Relaxed surfaces of Sr2Pt4Si2As (I-4m2)

Miller indices refer to the conventional cell with roughly a = 4.3 Å, c = 19.9 Å. A slab's termination, or an adsorbate's site, needn't be the most stable one. Unless it was free, the lattice is the bulk crystal's, which may come from another functional.

A (114) slab (5 As, 20 Pt, 10 Si and 10 Sr atoms), relaxed in r2SCAN:
45
Lattice="5.9729 0 0 2.9865 11.6709 0 0 0 26.9081" pbc="T T F"
Pt 6.163 5.773 7.774
Si 2.98 11.297 7.96
As 1.413 3.686 8.053
Sr 3.078 6.581 8.141
Sr 2.978 0.804 8.222
Pt 5.953 1.779 8.693
Pt 7.551 9.544 8.684
Pt 4.382 9.57 8.693
Si 5.979 7.682 8.975
Pt 2.922 4.012 10.032
Si 5.958 9.892 10.48
As 4.479 2.113 10.674
Sr 5.955 4.87 10.711
Pt 4.524 7.83 11.037
Pt 7.409 7.879 11.055
Sr 2.934 10.977 11.124
Si 2.968 5.917 11.404
Pt 2.975 0.287 11.495
Pt 5.988 2.367 12.688
Si 2.989 8.295 12.995
Sr 2.993 3.27 13.242
Pt 7.462 6.307 13.44
As 1.494 0.486 13.454
Pt 4.478 6.337 13.468
Sr 5.981 9.374 13.665
Si 5.976 4.347 13.913
Pt 3.002 10.275 14.22
Pt 2.975 0.685 15.413
Si 5.955 6.726 15.504
Sr 5.92 1.666 15.784
Pt 1.538 4.813 15.871
Pt 4.422 4.764 15.853
Sr 2.968 7.773 16.197
As 7.466 10.53 16.232
Si 2.971 2.75 16.429
Pt 5.908 8.631 16.876
Si 2.992 4.961 17.932
Pt 1.396 3.071 18.215
Pt 4.565 3.099 18.225
Pt 2.966 10.863 18.215
Sr 2.979 0.168 18.686
Sr 6.065 6.061 18.768
Si 5.967 1.345 18.948
As 4.403 8.957 18.857
Pt 3.178 6.87 19.133

A (112) slab (8 As, 32 Pt, 16 Si and 16 Sr atoms), relaxed in r2SCAN:
72
Lattice="5.9729 0 0 0 20.9238 0 0 0 26.8488" pbc="T T F"
As 4.528 5.246 7.626
Si 2.899 11.369 8.052
Sr 5.749 12.793 8.215
Sr 0.098 2.571 8.328
Si 3.076 1.446 8.419
Pt 2.676 13.589 8.381
Pt 3.043 3.701 8.708
Pt 5.932 6.084 9.387
Pt 1.475 10.055 9.372
Pt 4.319 10.074 9.382
Pt 0.275 16.89 9.415
Pt 1.651 20.825 9.477
Pt 4.48 20.842 9.476
Sr 2.904 7.176 9.62
Sr 3.165 17.804 9.567
As 1.516 14.879 10.131
Si 0.101 19.048 10.135
Si 5.891 8.276 10.161
As 1.49 4.446 10.481
Si 5.895 10.935 10.996
Si 0.053 0.646 11.161
Sr 2.888 12.188 11.289
Pt 5.936 13.229 11.354
Sr 2.992 1.829 11.586
Pt 0.016 2.876 11.776
Pt 3.034 15.722 12.005
Pt 4.463 9.146 12.074
Pt 1.385 9.179 12.088
Pt 1.514 19.729 12.122
Pt 4.604 19.685 12.11
Pt 2.985 5.166 12.376
Sr 0.071 16.653 12.456
Sr 5.93 6.178 12.645
Si 3.061 17.9 12.879
Si 2.932 7.414 12.998
As 4.471 13.988 13.209
As 4.471 3.526 13.64
Si 2.932 10.1 13.851
Si 3.061 20.538 13.969
Sr 5.93 11.336 14.204
Sr 0.071 0.861 14.393
Pt 2.985 12.348 14.473
Pt 1.514 18.708 14.726
Pt 4.604 18.753 14.738
Pt 3.034 1.791 14.843
Pt 1.385 8.334 14.761
Pt 4.463 8.367 14.774
Pt 0.016 14.638 15.073
Sr 2.992 15.684 15.262
Pt 5.936 4.285 15.495
Sr 2.888 5.325 15.56
Si 0.053 16.867 15.688
Si 5.895 6.579 15.853
As 1.49 13.068 16.367
As 1.516 2.635 16.718
Si 5.891 9.237 16.688
Si 0.101 19.39 16.714
Sr 2.904 10.338 17.229
Sr 3.165 20.633 17.282
Pt 0.275 0.623 17.433
Pt 1.651 17.612 17.372
Pt 4.48 17.596 17.372
Pt 4.319 7.44 17.467
Pt 1.475 7.459 17.476
Pt 5.932 11.429 17.462
Pt 3.043 13.813 18.141
Si 3.076 16.067 18.429
Pt 2.676 3.925 18.468
Sr 0.098 14.943 18.521
Sr 5.749 4.721 18.633
Si 2.899 6.145 18.797
As 4.528 12.267 19.223

A (110) slab (4 As, 16 Pt, 8 Si and 8 Sr atoms), relaxed in r2SCAN:
36
Lattice="5.9729 0 0 -2.9865 10.0266 0 0 0 27.3459" pbc="T T F"
Sr -0.116 2.469 7.639
Pt 2.771 3.29 7.613
Si 2.991 1.061 7.834
As 1.615 4.965 8.968
Pt 1.564 0.118 9.439
Pt 4.416 0.138 9.446
Sr 0.007 7.379 10.45
Pt 0.045 3.755 10.535
Pt 3.024 6.324 10.476
Sr 2.992 2.686 10.731
Si 2.999 8.645 10.68
Si 0.014 1.432 10.762
As -1.481 5.059 12.073
Pt 1.451 0.026 12.283
Pt 1.546 10.001 12.277
Pt 0.045 6.268 13.625
Sr 2.989 7.295 13.641
Si 0.009 8.601 13.621
Si 2.995 1.425 13.725
Sr 0.003 2.731 13.705
Pt 3.031 3.759 13.721
Pt 4.533 0.025 15.069
Pt -1.536 10.001 15.063
As 1.506 4.968 15.273
Sr 0.005 7.341 16.615
Si 3 8.594 16.584
Si 0.013 1.381 16.666
Pt 3.031 6.272 16.811
Sr 2.993 2.647 16.896
Pt 0.037 3.702 16.87
Pt -1.422 9.909 17.907
Pt 1.43 9.888 17.9
As -1.372 5.061 18.378
Si 0.005 8.966 19.512
Pt -0.215 6.737 19.732
Sr 2.871 7.557 19.707

A (116) slab (5 As, 20 Pt, 10 Si and 10 Sr atoms), relaxed in r2SCAN with the first 18 atoms held:
45
Lattice="5.9729 0 0 0 13.4463 0 0 0 26.3175" pbc="T T F"
Si 0 8.526 11.118
Pt 4.48 6.435 11.253
Pt 1.493 6.528 11.336
Si 2.986 4.438 11.47
Sr 2.986 9.442 11.937
Pt 0 0.72 12.154
As 1.493 12.21 12.408
Pt 0 10.253 12.662
Sr 2.986 1.532 12.879
Si 2.986 6.536 13.345
Pt 1.493 4.445 13.479
Pt 4.48 4.538 13.563
Si 0 2.448 13.697
Sr 0 7.452 14.164
Pt 2.986 12.177 14.381
As 4.48 10.22 14.635
Pt 2.986 8.263 14.889
Sr 0 12.988 15.106
As 1.432 2.756 7.841
Pt 0.103 4.823 7.871
Pt 5.199 2.14 8.325
Sr 3.06 5.652 8.311
Si 3.016 10.412 8.979
Si 0.037 6.645 9.232
Pt 1.593 8.549 9.274
Pt 4.411 8.561 9.297
Sr 0.032 11.537 9.524
Pt 2.896 2.797 9.791
As 4.411 0.815 10.17
Pt 2.93 12.273 10.319
Sr 0.006 3.638 10.735
Si 0.018 4.468 15.534
Pt 4.422 2.539 15.625
Pt 1.586 2.595 15.653
Si 3.003 0.472 15.887
Sr 3.111 5.491 16.479
Pt 5.921 10.144 16.719
Pt 0.203 6.15 17.04
As 1.488 8.235 16.967
Sr 3.003 10.945 17.435
Pt 1.43 0.427 17.722
Pt 4.578 0.442 17.743
Si 3.011 2.352 17.739
Si 0.015 12.01 18.033
Sr 0.032 3.228 18.443
